Relaxed structures from a DFT study of the aqueous cleavage of the Si-O bond of Si(OSiH3)3-OH (a cluster model of SiO2) by HF; 3 further explicit waters

They can include metastable forms and fragments. Learned potentials proposed many of the starting structures.

The reactants' complex (1 F, 17 H, 7 O and 4 Si atoms, singlet), relaxed in B3LYP-D4 in a continuum of water:
29
pbc="F F F"
Si 1.013 0.474 -3.065
O 1.027 -0.45 -1.697
Si 0.634 -0.603 -0.137
O 1.858 -1.277 0.675
Si 3.392 -1.884 0.708
O 0.356 0.88 0.511
Si 1.129 1.931 1.547
O -0.723 -1.49 -0.059
F -3.385 0.992 1.872
O -2.133 -1.427 2.168
O -2.325 1.663 -0.173
O -2.726 -0.482 -1.761
H 1.093 1.907 -2.698
H 2.181 0.089 -3.887
H -0.24 0.218 -3.814
H 4.001 -1.773 -0.638
H 4.183 -1.104 1.687
H 3.333 -3.304 1.124
H 0.336 3.179 1.55
H 2.503 2.186 1.058
H 1.177 1.343 2.905
H -1.242 -1.497 0.802
H -2.94 1.298 0.986
H -1.571 -1.413 2.959
H -2.596 -0.56 2.165
H -1.369 1.544 0.003
H -2.537 0.954 -0.842
H -2.395 -0.404 -2.669
H -2.035 -0.989 -1.28

The products' complex (1 F, 17 H, 7 O and 4 Si atoms, singlet), relaxed in B3LYP-D4 in a continuum of water:
29
pbc="F F F"
Si -0.564 -1.473 -2.763
O -0.563 0.154 -2.478
Si -0.401 1.419 -1.502
O 0.883 1.322 -0.543
Si 2.499 1.39 -0.222
O -1.738 1.752 -0.674
Si -3.217 1.24 -0.143
O -0.918 -1.057 0.432
F -0.162 2.683 -2.472
O -0.288 0.665 2.473
O 1.476 -2.328 0.798
O 2.062 -0.683 2.917
H 0.582 -2.114 -2.083
H -1.84 -2.071 -2.316
H -0.427 -1.644 -4.228
H 3.157 2.291 -1.199
H 2.675 1.915 1.148
H 3.073 0.03 -0.331
H -3.604 -0.006 -0.842
H -3.165 1.018 1.317
H -4.193 2.312 -0.449
H -1.623 -1.699 0.597
H 2.001 -1.126 3.777
H -0.597 0.092 1.729
H 2.088 -2.114 0.077
H -0.136 1.532 2.069
H 1.781 -1.782 1.565
H -0.077 -1.574 0.505
H 1.235 -0.143 2.842

An intermediate (1 F, 17 H, 7 O and 4 Si atoms, singlet), relaxed in B3LYP-D4 in a continuum of water:
29
pbc="F F F"
Si -1.926 -2.009 1.032
O -0.978 -0.703 0.632
Si 0.246 -0.605 -0.518
O 0.28 1.158 -0.442
Si -0.225 2.187 -1.638
O -0.188 -0.517 -2.125
Si -0.517 -1.584 -3.334
O 1.849 -0.661 -0.013
F 0.255 -2.358 -0.631
O -1.006 1.018 2.823
O 3.06 0.761 1.965
O 0.979 2.226 1.743
H -2.577 -2.591 -0.163
H -2.971 -1.474 1.938
H -1.16 -3.049 1.757
H 0.636 2.132 -2.842
H -0.11 3.548 -1.052
H -1.64 1.965 -2.017
H 0.66 -2.432 -3.642
H -1.672 -2.45 -2.995
H -0.856 -0.779 -4.532
H 2.188 -1.568 0.035
H 0.226 1.853 2.326
H -1.822 1.54 2.865
H 3.107 0.209 2.761
H -1.094 0.452 2.02
H 2.699 0.172 1.254
H 0.724 1.842 0.811
H 1.836 1.715 1.98

An intermediate (1 F, 17 H, 7 O and 4 Si atoms, singlet), relaxed in B3LYP-D4 in a continuum of water:
29
pbc="F F F"
Si -1.839 -0.258 3.225
O -1.522 0.146 1.658
Si -0.158 0.561 0.825
O 0.219 2.136 0.502
Si 1.197 3.264 1.2
O 0.734 -0.633 0.112
Si 2.048 -1.536 0.518
O -1.243 0.62 -0.713
F 0.808 0.544 2.253
O 0.137 -1.837 -3.153
O 0.12 0.938 -2.945
O -2.044 -1.782 -1.42
H -3.282 -0.592 3.297
H -1.047 -1.439 3.645
H -1.559 0.876 4.139
H 2.606 2.802 1.238
H 1.11 4.484 0.362
H 0.746 3.587 2.575
H 3.235 -0.68 0.756
H 1.784 -2.359 1.722
H 2.32 -2.432 -0.633
H -0.722 0.854 -1.542
H 0.903 -2.266 -2.739
H -1.656 -0.273 -0.931
H 0.238 -0.027 -3.108
H 0.07 -2.238 -4.034
H 1.015 1.285 -2.808
H -2.88 -1.83 -1.909
H -1.338 -1.916 -2.095
